Relaxed structures from a DFT study of an ordered monolayer of the sulfonic acid C12H26O3S (R-SO3H → RSO3* + H*, R = dodecyl, H* on a surface anion) on bare α-Al2O3(0001)

They can include metastable forms, forms that only their symmetry keeps from distorting, and reference structures, such as a clean host or a free molecule. Many lattices were held, and may come from another functional. Learned potentials proposed many of the starting structures, and made any amorphous part.

A free molecule (12 C, 26 H, 3 O and 1 S atoms), relaxed in rev-vdW-DF2:
42
pbc="F F F"
O -0.538 0.104 -8.752
S 0.588 0.017 -7.577
O 1.249 -1.258 -7.71
O 1.319 1.249 -7.624
C -0.443 0.013 -6.113
C 0.411 0.001 -4.846
C -0.456 0.014 -3.585
C 0.376 0 -2.302
C -0.47 0.033 -1.03
C 0.363 0.009 0.251
C -0.478 0.039 1.526
C 0.357 0.013 2.806
C -0.483 0.039 4.083
C 0.352 0.012 5.363
C -0.485 0.037 6.641
C 0.363 0.008 7.911
H -0.59 -0.778 -9.176
H -1.087 -0.877 -6.188
H -1.068 0.917 -6.184
H 1.078 0.878 -4.851
H 1.054 -0.895 -4.849
H -1.136 -0.858 -3.593
H -1.103 0.911 -3.592
H 1.015 -0.902 -2.292
H 1.066 0.864 -2.308
H -1.106 0.939 -1.036
H -1.165 -0.828 -1.03
H 0.999 -0.896 0.255
H 1.058 0.87 0.251
H -1.173 -0.822 1.526
H -1.115 0.944 1.523
H 0.994 -0.891 2.807
H 1.05 0.874 2.807
H -1.122 0.943 4.082
H -1.176 -0.824 4.082
H 1.046 0.874 5.365
H 0.99 -0.891 5.364
H -1.122 0.94 6.639
H -1.178 -0.825 6.637
H -0.26 0.028 8.817
H 1.042 0.875 7.952
H 0.984 -0.901 7.951

A free molecule (12 C, 26 H, 3 O and 1 S atoms), relaxed in rev-vdW-DF2:
42
pbc="F F F"
O -1.392 1.114 -7.548
S -0.33 -0.12 -7.658
O 0.534 0.164 -8.777
O -1.099 -1.329 -7.588
C 0.586 0.075 -6.132
C -0.275 -0.083 -4.882
C 0.56 0.043 -3.605
C -0.279 -0.109 -2.337
C 0.539 0.017 -1.052
C -0.301 -0.129 0.217
C 0.51 0.006 1.505
C -0.334 -0.133 2.771
C 0.472 0.009 4.062
C -0.376 -0.126 5.326
C 0.425 0.019 6.62
C -0.436 -0.114 7.874
H -1.141 1.77 -8.231
H 1.367 -0.701 -6.194
H 1.072 1.06 -6.193
H -0.775 -1.064 -4.911
H -1.069 0.683 -4.886
H 1.071 1.024 -3.591
H 1.359 -0.721 -3.611
H -0.789 -1.091 -2.352
H -1.081 0.652 -2.337
H 1.051 0.998 -1.039
H 1.34 -0.746 -1.05
H -1.106 0.63 0.211
H -0.81 -1.112 0.207
H 1.312 -0.756 1.514
H 1.021 0.987 1.513
H -1.139 0.626 2.758
H -0.843 -1.116 2.765
H 0.982 0.991 4.068
H 1.275 -0.752 4.077
H -1.18 0.634 5.31
H -0.886 -1.109 5.322
H 1.227 -0.742 6.637
H 0.936 1 6.622
H -0.932 -1.098 7.911
H -1.225 0.654 7.895
H 0.161 -0.006 8.792

A free molecule (12 C, 26 H, 3 O and 1 S atoms), relaxed in rev-vdW-DF2:
42
pbc="F F F"
O -1.19 1.131 -7.641
S -0.207 -0.169 -7.687
O -1.05 -1.339 -7.635
O 0.718 0.042 -8.76
C 0.672 0.023 -6.139
C -0.207 -0.119 -4.902
C 0.612 0.013 -3.614
C -0.244 -0.113 -2.354
C 0.56 0.025 -1.061
C -0.296 -0.094 0.2
C 0.507 0.043 1.494
C -0.348 -0.069 2.755
C 0.454 0.068 4.049
C -0.401 -0.043 5.311
C 0.399 0.098 6.606
C -0.47 -0.016 7.859
H -2.111 0.799 -7.59
H 1.452 -0.755 -6.184
H 1.163 1.007 -6.201
H -0.716 -1.096 -4.927
H -0.992 0.656 -4.918
H 1.133 0.988 -3.607
H 1.402 -0.761 -3.6
H -1.039 0.657 -2.374
H -0.764 -1.089 -2.361
H 1.082 1 -1.058
H 1.353 -0.747 -1.04
H -0.82 -1.068 0.197
H -1.087 0.678 0.179
H 1.297 -0.732 1.517
H 1.034 1.016 1.495
H -0.876 -1.042 2.754
H -1.137 0.706 2.732
H 1.244 -0.707 4.074
H 0.982 1.04 4.05
H -1.192 0.731 5.286
H -0.928 -1.016 5.312
H 0.923 1.07 6.604
H 1.188 -0.675 6.63
H -0.979 -0.992 7.9
H 0.126 0.089 8.778
H -1.248 0.764 7.872

A slab (8 Al, 12 C, 26 H, 15 O and 1 S atoms), relaxed in rev-vdW-DF2 with the first 5 atoms held:
62
Lattice="4.4914 -1.5559 0 -0.8983 4.6676 0 0 0 42" pbc="T T F"
Al 0.001 0 1
O 2.917 -0.966 1.137
O 1.299 1.069 1.137
O 3.871 1.453 1.137
Al 0.899 2.593 2.002
Al 2.693 0.519 2.302
O -0.22 1.625 3.304
O 2.297 2.111 3.302
O 0.612 4.043 3.288
Al 0.006 0.001 4.18
Al 0.891 2.585 4.642
O 3.07 -1.058 5.496
O 1.107 0.935 5.498
O -0.624 3.252 5.506
Al 2.717 0.554 6.417
Al 3.493 3.115 6.786
O 4.077 0.013 7.606
O 2.361 1.954 7.643
O 0.545 4.15 7.788
H 1.719 0.086 8.518
Al 0.877 2.436 8.463
O 1.857 3.538 9.861
O 0.631 1.219 9.972
S 4.073 -1.258 10.523
O 3.653 2.042 10.602
H 3.589 0.427 12.044
C 3.809 -0.643 12.176
H 0.871 3.373 12.29
H 0.29 0.803 12.684
C 1.787 3.296 12.898
H 2.029 2.219 12.975
H 2.281 0.302 14.208
C 2.453 -0.789 14.293
H -0.54 3.372 14.425
H 3.369 -0.9 14.904
C 0.378 3.249 15.03
H 0.54 2.157 15.115
H 0.905 0.266 16.333
C 0.158 3.841 16.421
H 2.546 1.809 16.584
H 1.079 3.714 17.022
C 3.472 1.678 17.177
H 3.62 0.585 17.265
H 4.025 -1.296 18.477
C 3.279 2.279 18.568
H 1.179 1.801 18.775
H -0.28 3.712 19.152
H 2.268 0.584 19.445
C 2.116 1.676 19.35
H 1.793 3.381 20.641
C 1.95 2.289 20.74
H -0.144 1.809 20.999
H 2.895 2.174 21.303
C 0.806 1.692 21.554
H 0.962 0.6 21.656
H 0.489 3.405 22.828
C 0.671 2.32 22.94
H 3.076 0.237 23.288
H 1.634 2.23 23.473
C 4.053 0.15 23.789
H 4.238 -0.922 23.967
H 3.974 0.644 24.77

A slab (8 Al, 12 C, 26 H, 15 O and 1 S atoms), relaxed in rev-vdW-DF2 with the first 5 atoms held:
62
Lattice="4.4914 -1.5559 0 -0.8983 4.6676 0 0 0 42" pbc="T T F"
Al 0.001 0 1
O 2.917 -0.966 1.137
O 1.299 1.069 1.137
O 3.871 1.453 1.137
Al 0.899 2.593 2.002
Al 2.697 0.519 2.303
O -0.212 1.622 3.289
O 2.296 2.11 3.301
O 0.617 4.048 3.301
Al 4.488 -1.551 4.18
Al 0.909 2.595 4.644
O 3.13 -1.064 5.497
O 1.095 0.952 5.515
O 3.868 1.641 5.487
Al 2.662 0.522 6.423
Al -0.845 4.585 6.781
O 1.617 -0.509 7.644
O 2.462 1.982 7.636
O 4.182 0.013 7.742
H 3.499 -0.078 8.451
Al 1.057 2.618 8.501
O 2.331 3.388 9.931
O 1.07 1.058 9.98
O -0.301 3.292 10.036
S 0.134 -0.014 10.353
C 0.033 0.077 12.133
H 4.152 -0.457 12.315
H 2.153 0.381 12.278
H 2.847 2.472 12.441
C 1.363 -0.156 12.834
H 0.727 3.439 12.788
C 1.307 0.336 14.282
H 1.037 1.41 14.28
H 3.432 0.649 14.518
H -0.413 4.491 14.819
H 2.865 -0.915 15.117
C 2.603 0.16 15.065
H 2.242 1.81 16.411
C 2.516 0.738 16.477
H 0.141 2.642 16.75
H 1.685 0.252 17.022
C 3.797 0.604 17.293
H 4.07 -0.466 17.377
H 3.396 2.282 18.594
C 3.674 1.214 18.688
H 1.292 3.13 19.005
H 2.832 0.733 19.223
C 0.445 2.657 19.537
H 0.718 1.589 19.649
H 0.918 -0.309 20.802
C 0.291 3.291 20.919
H 3.294 -1.018 21.281
H 3.927 1.267 21.442
C 1.534 3.184 21.798
H 1.801 2.117 21.925
H 2.015 0.233 23.036
C 1.353 3.829 23.17
H -0.127 1.016 23.612
H 0.469 3.387 23.664
C 3.47 -0.985 24.076
H 2.795 2.62 24.269
H 3.316 -0.495 25.05

A slab (8 Al, 12 C, 26 H, 15 O and 1 S atoms), relaxed in rev-vdW-DF2 with the first 5 atoms held:
62
Lattice="4.4914 -1.5559 0 -0.8983 4.6676 0 0 0 42" pbc="T T F"
Al 0.001 0 1
O 2.917 -0.966 1.137
O 1.299 1.069 1.137
O 3.871 1.453 1.137
Al 0.899 2.593 2.002
Al 2.695 0.518 2.301
O -0.217 1.625 3.303
O 2.299 2.109 3.306
O 0.611 4.043 3.288
Al 0.005 0.003 4.185
Al 0.896 2.586 4.637
O 3.072 -1.054 5.487
O 1.104 0.934 5.504
O -0.607 3.244 5.522
Al 2.706 0.549 6.433
Al 3.51 3.111 6.791
O 4.04 -0.025 7.622
O 2.361 1.982 7.598
O 1.46 -0.463 7.845
Al 0.834 2.466 8.293
H 1.752 0.025 8.697
O 0.938 2.332 10.064
O 2.427 0.409 10.157
S 2.13 1.698 10.781
O 3.236 2.623 10.891
H 0.668 0.677 12.267
C 1.489 1.393 12.415
H 0.259 3.152 12.518
H 2.318 0.892 12.943
C 1.03 2.655 13.131
H 1.874 3.364 13.216
H 4.168 0.013 14.425
C 0.482 2.323 14.521
H 3.633 2.455 14.682
H 1.272 1.839 15.127
C -0.06 3.531 15.278
H 1.637 -0.377 15.38
H 3.105 0.84 16.553
C -0.599 3.167 16.661
H 2.518 3.27 16.858
H 0.205 2.69 17.254
C 3.327 2.792 17.444
H 0.517 0.453 17.561
H 2.016 1.614 18.695
C 2.796 2.39 18.819
H 2.308 -0.634 19.066
H 3.608 1.906 19.395
C 2.225 3.547 19.633
H 3.903 -0.345 19.763
H 0.924 2.341 20.87
C 1.708 3.111 21.004
H 1.228 0.085 21.31
H 2.525 2.61 21.558
C 2.052 -0.417 21.853
H 2.836 0.354 21.987
H -0.148 3.044 23.08
C 0.656 3.79 23.223
H 0.222 0.805 23.607
H 1.471 3.258 23.744
C 1.042 0.261 24.101
H 1.842 0.991 24.31
H 0.666 -0.11 25.068

A slab (24 Al, 24 C, 52 H, 42 O and 2 S atoms), relaxed in rev-vdW-DF2 with the first 15 atoms held:
144
Lattice="1.7966 12.4468 0 -4.4914 1.5559 0 0 0 42" pbc="T T F"
Al -4.49 1.556 1
Al -0.897 4.668 1
Al -1.796 9.335 1
O -1.574 0.59 1.137
O -3.192 2.625 1.137
O -0.621 3.009 1.137
O -2.472 5.258 1.137
O 0.401 5.737 1.137
O -1.519 7.677 1.137
O 1.121 8.369 1.137
O -0.498 10.404 1.137
O -2.417 12.344 1.137
Al -3.592 4.149 2.002
Al 0.001 7.261 2.002
Al -0.897 11.929 2.002
Al -1.796 2.073 2.293
Al -2.695 6.748 2.295
Al 0.9 9.849 2.314
O -0.22 1.609 3.286
O -2.202 3.66 3.281
O -3.889 5.6 3.271
O -1.118 6.304 3.285
O -3.083 8.342 3.304
O -0.278 8.713 3.309
O -2.004 10.954 3.321
O 0.5 11.446 3.322
O -1.171 13.383 3.318
Al -0.911 4.683 4.147
Al -1.786 9.326 4.213
Al -2.693 14.001 4.202
Al -3.606 4.168 4.597
Al 0.009 7.257 4.647
Al -0.886 11.909 4.66
O -0.645 3.178 5.444
O -2.286 5.129 5.437
O 0.235 5.598 5.447
O -3.454 2.556 5.519
O -1.501 7.9 5.544
O -3.193 9.825 5.534
O -2.4 12.577 5.509
O -1.367 0.508 5.551
O -0.656 10.268 5.559
Al -1.901 2.112 6.313
Al -2.693 6.714 6.469
Al 0.966 9.884 6.478
Al -0.861 4.605 6.701
Al -1.843 9.306 6.834
Al -4.468 1.559 6.883
O -1.326 6.11 7.55
O -2.86 1.116 7.617
O -1.943 3.458 7.602
O -3.859 5.756 7.594
O -2.961 8.192 7.694
O -2.17 10.861 7.675
O 0.663 11.326 7.687
O -0.304 8.765 7.905
O -0.1 1.532 8.15
Al -0.904 11.931 8.222
Al -3.238 4.339 8.339
Al -0.051 6.971 8.3
H -0.977 1.807 8.508
H -0.185 9.299 8.754
O -2.549 4.97 9.936
O -0.444 6.387 10.007
O -0.886 12.077 10.024
O -0.08 9.776 10.342
S -1.382 5.453 10.751
S -0.467 11.007 11.043
H 1.705 11.876 10.978
O -0.664 4.361 11.356
H -2.629 7.306 11.395
C 0.986 11.712 11.798
H -1.477 1.327 11.917
C -2.099 6.529 11.971
O -1.49 10.857 12.054
H -0.245 7.592 12.26
H 1.39 10.905 12.431
H -2.848 5.919 12.502
C -1.116 0.531 12.594
H -3.559 2.814 12.657
C -1.028 7.124 12.882
H -2.149 8.939 13.183
H -0.137 12.768 13.307
C 0.112 1.028 13.365
H -0.546 3.077 13.547
H -0.548 6.322 13.473
C -1.618 8.196 13.801
H 0.284 9.208 13.905
H -4.005 1.771 14.019
C -0.202 2.262 14.212
H -2.639 4.5 14.407
H -2.363 7.75 14.486
C -0.528 8.913 14.598
H -1.472 10.847 14.585
H -1.054 2.033 14.883
C -3.518 4.312 15.057
H 0.329 4.817 15.129
H -0.066 8.212 15.323
C -1.03 10.158 15.328
H 0.916 11.102 15.42
H -3.204 3.514 15.759
C -3.858 5.579 15.842
H -1.849 9.884 16.021
H -0.733 12.883 15.992
H -1.816 6.263 16.104
C 0.072 10.877 16.103
H -0.258 3.835 16.471
C -2.722 6.103 16.72
H -3.399 8.155 16.69
C -0.397 12.169 16.771
H 0.486 10.195 16.873
H -0.212 0.558 17.024
C -3.088 7.401 17.441
H -1.291 11.96 17.39
H -1.84 2.411 17.502
H -2.446 5.33 17.464
C 0.679 12.822 17.637
H -1.075 8.166 17.653
H 0.512 5.673 18.075
H -2.72 10.008 18.231
C -1.561 1.684 18.29
C -1.961 7.985 18.292
H 0.99 12.109 18.426
H -4.058 4.024 18.605
H -2.481 1.509 18.88
H -1.641 7.241 19.049
C -2.359 9.286 18.991
H -1.194 4.335 19.051
H -0.356 10.084 19.121
C -0.491 2.299 19.192
H -3.222 9.097 19.659
H -1.961 11.978 19.665
C -0.925 3.612 19.844
C -1.224 9.929 19.789
H -0.217 1.571 19.982
H -3.41 5.957 20.185
H -1.85 3.441 20.425
C -1.623 11.258 20.43
H -0.882 9.224 20.57
C 0.149 4.22 20.746
H -0.781 11.719 20.972
H -2.452 11.123 21.144
H -0.176 5.181 21.175
H 0.393 3.544 21.582

A slab (24 Al, 24 C, 52 H, 42 O and 2 S atoms), relaxed in rev-vdW-DF2 with the first 15 atoms held:
144
Lattice="1.7966 12.4468 0 -4.4914 1.5559 0 0 0 42" pbc="T T F"
Al -4.49 1.556 1
Al -0.897 4.668 1
Al -1.796 9.335 1
O -1.574 0.59 1.137
O -3.192 2.625 1.137
O -0.621 3.009 1.137
O -2.472 5.258 1.137
O 0.401 5.737 1.137
O -1.519 7.677 1.137
O 1.121 8.369 1.137
O -0.498 10.404 1.137
O -2.417 12.344 1.137
Al -3.592 4.149 2.002
Al 0.001 7.261 2.002
Al -0.897 11.929 2.002
Al -1.796 2.074 2.293
Al -2.694 6.747 2.295
Al 0.9 9.85 2.312
O -0.221 1.611 3.288
O -2.203 3.661 3.284
O -3.888 5.599 3.274
O -1.118 6.302 3.289
O -3.082 8.338 3.3
O -0.279 8.713 3.304
O -2.004 10.957 3.319
O 0.5 11.45 3.322
O -1.17 13.387 3.321
Al 0.001 0.005 4.204
Al -0.911 4.681 4.153
Al -1.787 9.324 4.208
Al -3.605 4.174 4.602
Al 0.01 7.249 4.646
Al -0.888 11.915 4.656
O -2.281 5.128 5.447
O -3.462 2.563 5.526
O -0.647 3.178 5.45
O 0.242 5.592 5.451
O -1.492 7.9 5.549
O -3.19 9.818 5.511
O -0.651 10.268 5.546
O -2.405 12.591 5.502
O -1.374 0.51 5.561
Al -1.912 2.116 6.315
Al 0.967 9.886 6.43
Al -2.682 6.712 6.48
Al -0.848 4.606 6.713
Al -1.839 9.303 6.832
Al -4.484 1.566 6.902
O -2.87 1.115 7.623
O -1.931 3.454 7.615
O -3.846 5.747 7.603
O -1.307 6.116 7.561
O -2.19 10.871 7.603
O -2.952 8.191 7.692
O 0.64 11.327 7.711
O -0.299 8.765 7.931
O -0.094 1.534 8.18
Al -0.949 11.92 8.221
Al -0.032 6.97 8.331
Al -3.222 4.337 8.362
H -0.97 1.872 8.486
H 0.081 9.302 8.682
O -2.528 4.956 9.96
O -0.405 6.337 10.019
O -1.202 11.914 10.002
O 1.065 9.258 10.242
H 1.25 12.07 10.699
S -1.34 5.408 10.768
S -2.334 11.48 10.951
O -0.629 4.295 11.344
H -2.56 7.261 11.469
C 1.541 11.477 11.581
H -2.85 1.593 11.889
C -2.005 6.482 12.019
O -1.754 10.732 12.046
H 0.618 11.203 12.122
H -0.14 7.548 12.215
H -0.194 1.713 12.329
C -3.745 1.311 12.473
H -2.728 5.872 12.585
C -0.886 7.075 12.877
C 0.128 1.001 13.114
H -2.024 8.864 13.251
H -1.608 13.068 13.268
H -0.373 6.271 13.435
H -2.486 3.557 13.518
H -0.789 0.71 13.665
C -1.428 8.142 13.832
H 0.456 9.199 13.79
H 0.146 3.647 14.036
C -3.397 3.253 14.072
C -0.302 8.898 14.54
H -2.105 7.684 14.574
H -1.277 10.818 14.552
H -3.053 2.522 14.832
C -3.998 4.464 14.786
H -2.095 5.407 15.201
H 0.225 8.222 15.244
H -0.415 2.596 15.338
C -0.791 10.143 15.281
H 1.141 11.125 15.294
H 0.569 5.535 15.718
C -3.015 5.124 15.751
H -0.513 12.881 15.921
H -1.577 9.861 16.009
C 0.327 10.888 16.009
H -2.69 4.379 16.505
C -3.571 6.354 16.469
C -0.146 12.172 16.691
H -1.635 7.258 16.804
H 0.782 10.218 16.766
H 0.013 0.64 16.906
H 0.022 4.515 17.051
H -3.402 9.001 17.287
H -1.022 11.945 17.33
C -2.546 7.019 17.387
C -0.866 0.404 17.538
H -1.673 2.411 17.47
C -3.052 8.293 18.064
C -1.356 1.674 18.234
H -2.221 6.293 18.159
H -1.092 9.176 18.304
H 1.295 12.134 18.302
H -3.891 4.1 18.571
H 0.551 6.506 18.683
H -2.814 10.966 18.75
H -2.266 1.44 18.822
C -1.989 8.979 18.924
H -1.113 4.319 19.076
C -0.313 2.313 19.153
C -2.465 10.289 19.552
H -1.657 8.286 19.722
C -0.81 3.583 19.845
H -0.497 11.21 19.755
H -0.004 1.575 19.92
H -3.342 6.023 20.225
H 1.142 8.536 20.186
H -1.728 3.35 20.416
C -1.382 10.988 20.375
C 0.229 4.21 20.774
H -1.744 11.939 20.797
H -0.15 5.131 21.245
H -1.048 10.353 21.212
H -3.981 5.068 21.58

A slab (24 Al, 24 C, 52 H, 42 O and 2 S atoms), relaxed in rev-vdW-DF2 with the first 15 atoms held:
144
Lattice="1.7966 12.4468 0 -4.4914 1.5559 0 0 0 42" pbc="T T F"
Al -4.49 1.556 1
Al -0.897 4.668 1
Al -1.796 9.335 1
O -1.574 0.59 1.137
O -3.192 2.625 1.137
O -0.621 3.009 1.137
O -2.472 5.258 1.137
O 0.401 5.737 1.137
O -1.519 7.677 1.137
O 1.121 8.369 1.137
O -0.498 10.404 1.137
O -2.417 12.344 1.137
Al -3.592 4.149 2.002
Al 0.001 7.261 2.002
Al -0.897 11.929 2.002
Al -1.795 2.07 2.312
Al -2.694 6.741 2.293
Al 0.898 9.859 2.296
O -0.208 1.621 3.318
O -2.194 3.671 3.321
O -3.864 5.607 3.319
O -1.119 6.279 3.289
O -3.101 8.328 3.285
O -0.295 8.71 3.274
O -2.016 10.969 3.289
O 0.51 11.449 3.3
O -1.179 13.38 3.304
Al -0.896 4.673 4.204
Al -1.809 9.347 4.154
Al -2.686 13.992 4.208
Al -0.011 7.284 4.604
Al -0.891 11.916 4.647
Al -3.58 4.135 4.654
O -3.181 9.796 5.448
O -3.346 2.487 5.542
O -0.604 3.256 5.498
O 0.134 5.672 5.528
O -1.544 7.845 5.452
O -0.658 10.26 5.452
O 0.401 12.929 5.51
O -2.269 5.177 5.559
O -2.393 12.567 5.553
Al -2.805 6.781 6.319
Al -1.727 2.108 6.423
Al 0.906 9.825 6.484
Al -1.752 9.275 6.714
Al 1.75 12.413 6.834
Al -0.885 4.672 6.9
O -0.394 1.537 7.597
O -3.764 5.776 7.628
O -2.835 8.122 7.614
O -0.259 8.861 7.604
O -2.209 10.784 7.565
O -2.049 3.541 7.698
O 0.632 11.305 7.699
O -1.203 13.436 7.934
Al -3.634 4.129 8.215
O -0.996 6.198 8.171
Al -0.94 11.644 8.338
Al 0.363 7.448 8.357
H -1.873 6.508 8.499
H -2.613 1.53 8.677
O -3.834 4.064 9.998
O 1.043 8.066 9.958
O -1.354 11.053 10.037
O -1.6 1.472 10.24
S -2.295 10.128 10.784
H -1.339 4.207 10.919
S -0.454 2.031 10.952
O -1.577 9.046 11.409
H 0.857 10.375 11.396
C -0.956 3.563 11.728
H -3.49 6.037 11.806
O 0.137 1.174 11.957
C -3.038 11.211 11.982
H -1.347 12.528 12.195
H -1.808 3.284 12.371
C 0.195 4.195 12.506
H 0.761 9.017 12.555
H -0.655 6.194 12.654
C -1.992 11.912 12.844
H -3.87 4.994 13.19
C -0.233 5.417 13.32
H -1.349 11.166 13.346
H -2.772 7.898 13.411
H 1.104 11.916 13.361
H -2.779 1.714 13.839
C -2.663 12.822 13.879
H -1.047 5.129 14.015
C -3.551 7.548 14.115
H 0.028 7.926 14.501
C -3.442 1.262 14.599
H 1.261 10.659 14.61
H -0.228 1.436 14.749
H -3.084 6.736 14.707
H -2.032 9.706 15.047
C 0.554 7.127 15.061
H -0.995 13.092 15.249
H -2.353 3.679 15.313
C -4.08 2.385 15.417
H -0.178 6.752 15.803
C -2.732 9.274 15.791
C -3.04 3.282 16.088
H -0.262 0.403 16.188
H 0.256 3.534 16.209
H -2.172 8.46 16.291
H 0.764 9.561 16.341
H -1.223 11.397 16.658
H -2.407 2.671 16.761
H -1.891 5.73 16.812
C -3.099 10.341 16.82
C -3.631 4.448 16.881
C -1.88 11.004 17.459
H 0.154 2.498 17.638
C -2.56 5.288 17.577
H 0.758 8.333 17.607
H 0.766 5.539 17.874
H 1.608 11.312 17.877
H -1.28 10.242 17.992
H -2.166 0.75 18.139
H -1.919 4.62 18.184
H -1.33 7.633 18.44
C -2.238 12.144 18.411
C -3.107 6.398 18.474
C -1.024 12.88 18.976
H -3.795 2.347 19.182
H -3.79 5.956 19.226
C -2.003 7.175 19.193
H -2.852 11.751 19.246
H -1.311 2.728 19.56
H -3.138 8.979 19.564
H -0.417 12.186 19.589
C -3.196 1.66 19.808
H -1.374 6.466 19.765
C -2.516 8.265 20.134
H -0.707 9.487 20.118
C -1.985 2.404 20.371
H -3.861 1.349 20.636
C -1.39 9.016 20.845
H -2.285 3.302 20.935
H -3.189 7.809 20.884
H -1.4 1.759 21.047
H -0.788 8.332 21.466
H -1.78 9.812 21.5

A slab (16 Al, 12 C, 26 H, 27 O and 1 S atoms), relaxed in rev-vdW-DF2 with the first 10 atoms held:
82
Lattice="2.6948 7.7793 0 -4.4914 1.5559 0 0 0 42" pbc="T T F"
Al -4.49 1.556 1
Al -0.897 4.668 1
O -1.574 0.59 1.137
O -3.192 2.625 1.137
O -0.621 3.009 1.137
O -2.472 5.258 1.137
O 0.401 5.737 1.137
O -1.519 7.677 1.137
Al -3.592 4.149 2.002
Al 0.001 7.261 2.002
Al -1.794 2.071 2.301
Al 1.797 5.19 2.3
O -0.212 1.608 3.305
O -2.197 3.655 3.291
O 0.609 4.042 3.278
O -1.115 6.3 3.287
O 1.403 6.791 3.309
O -0.271 8.721 3.329
Al -0.903 4.677 4.157
Al 2.693 7.773 4.224
Al 0.9 2.599 4.617
Al 0.009 7.257 4.651
O -2.269 5.123 5.447
O -0.627 3.174 5.471
O 0.256 5.608 5.456
O -1.505 7.909 5.52
O -1.364 0.502 5.577
O -3.434 2.54 5.567
Al -1.874 2.094 6.362
Al -2.665 6.731 6.466
Al -0.836 4.608 6.719
Al -1.74 9.31 6.922
O -1.291 6.132 7.536
O -1.916 3.455 7.637
O 0.668 4.223 7.6
O -2.842 1.04 7.711
O 1.6 6.674 7.749
O -0.051 1.548 8.176
Al -0.031 7.114 8.187
Al -3.198 4.373 8.357
H -0.931 1.777 8.552
O -0.402 6.493 9.921
O -2.493 5.04 9.952
S -1.458 5.796 10.747
H 1.706 6.127 10.665
C -2.3 7.161 11.504
H -0.486 8.334 11.595
O -0.853 4.936 11.734
H -0.682 0.523 11.847
H 1.404 5.175 12.14
C -1.329 8.07 12.256
H -2.913 2.794 12.662
C 2.482 7.805 12.719
H -0.362 2.799 13.019
H -0.904 7.533 13.122
C -3.719 2.546 13.379
H 1.659 7.568 13.421
H -2.569 5.03 13.841
C 0.118 2.282 13.87
H -3.223 2.036 14.229
H -0.016 5.051 14.207
C 1.106 3.233 14.548
H -0.696 2.034 14.578
C 0.461 4.524 15.055
H -2.206 7.244 15.059
H -2.896 4.266 15.394
H 0.351 7.29 15.391
H -0.36 4.275 15.754
C 1.451 5.458 15.751
H -0.034 0.137 16.2
C 0.829 6.766 16.243
H -1.928 1.764 16.541
H -2.578 6.485 16.607
C 1.838 7.701 16.91
H 0.01 6.539 16.952
C -1.46 1.24 17.396
H 0.394 2.391 17.367
H 2.309 7.178 17.765
H -2.282 1.027 18.104
C -0.432 2.156 18.059
H -0.883 3.108 18.381
H 0.01 1.676 18.948

A slab (16 Al, 12 C, 26 H, 27 O and 1 S atoms), relaxed in rev-vdW-DF2 with the first 10 atoms held:
82
Lattice="2.6948 7.7793 0 -4.4914 1.5559 0 0 0 42" pbc="T T F"
Al -4.49 1.556 1
Al -0.897 4.668 1
O -1.574 0.59 1.137
O -3.192 2.625 1.137
O -0.621 3.009 1.137
O -2.472 5.258 1.137
O 0.401 5.737 1.137
O -1.519 7.677 1.137
Al -3.592 4.149 2.002
Al 0.001 7.261 2.002
Al -1.795 2.071 2.302
Al 1.797 5.19 2.301
O -0.213 1.609 3.303
O -2.197 3.657 3.291
O 0.609 4.043 3.277
O -1.115 6.301 3.287
O 1.402 6.792 3.309
O -0.272 8.721 3.33
Al -0.902 4.678 4.157
Al 2.691 7.774 4.223
Al 0.9 2.602 4.616
Al 0.007 7.257 4.653
O -2.269 5.128 5.45
O -0.628 3.176 5.466
O 0.256 5.608 5.456
O -1.508 7.91 5.523
O -1.367 0.503 5.575
O -3.438 2.541 5.563
Al -1.876 2.096 6.356
Al -2.666 6.733 6.476
Al -0.837 4.613 6.716
Al -1.746 9.308 6.919
O -1.28 6.136 7.547
O -1.922 3.456 7.623
O 0.665 4.222 7.597
O -2.846 1.049 7.711
O 1.59 6.678 7.75
O -0.069 1.544 8.162
Al -0.034 7.13 8.206
Al -3.216 4.358 8.336
H -0.946 1.773 8.547
O -2.458 5.038 9.889
O -0.497 6.636 9.986
S -1.237 5.485 10.63
O -0.381 4.374 10.974
H 1.843 6.37 11.049
H -0.451 8.725 11.906
H -0.372 1.198 12.02
C -1.897 6.189 12.129
C -2.341 7.653 12.071
H -2.73 5.513 12.365
C -1.293 8.628 12.616
H 1.242 6.18 12.694
C -0.082 0.667 12.948
H -1.097 6.037 12.872
H -2.717 3.321 13.183
H -0.075 3.449 13.391
H -1.017 0.522 13.524
H -0.869 8.201 13.547
C -3.626 3.094 13.773
C 0.218 2.835 14.265
H -3.277 2.509 14.648
H -2.392 5.361 14.713
H 0.169 5.519 14.664
H -0.726 2.592 14.787
C 1.117 3.651 15.196
C 0.533 5.012 15.58
H -2.076 7.625 15.622
H 0.558 7.784 15.738
H -3.164 4.623 16.113
H -0.359 4.87 16.219
C 1.535 5.93 16.28
H 0.137 0.599 16.598
C 0.963 7.299 16.649
H -1.721 2.327 16.83
H -2.575 6.988 17.193
C -0.706 0.451 17.297
H 0.1 7.168 17.33
C -1.285 1.807 17.7
H -0.514 2.466 18.13
H 2.419 7.733 18.187
H -2.086 1.691 18.449
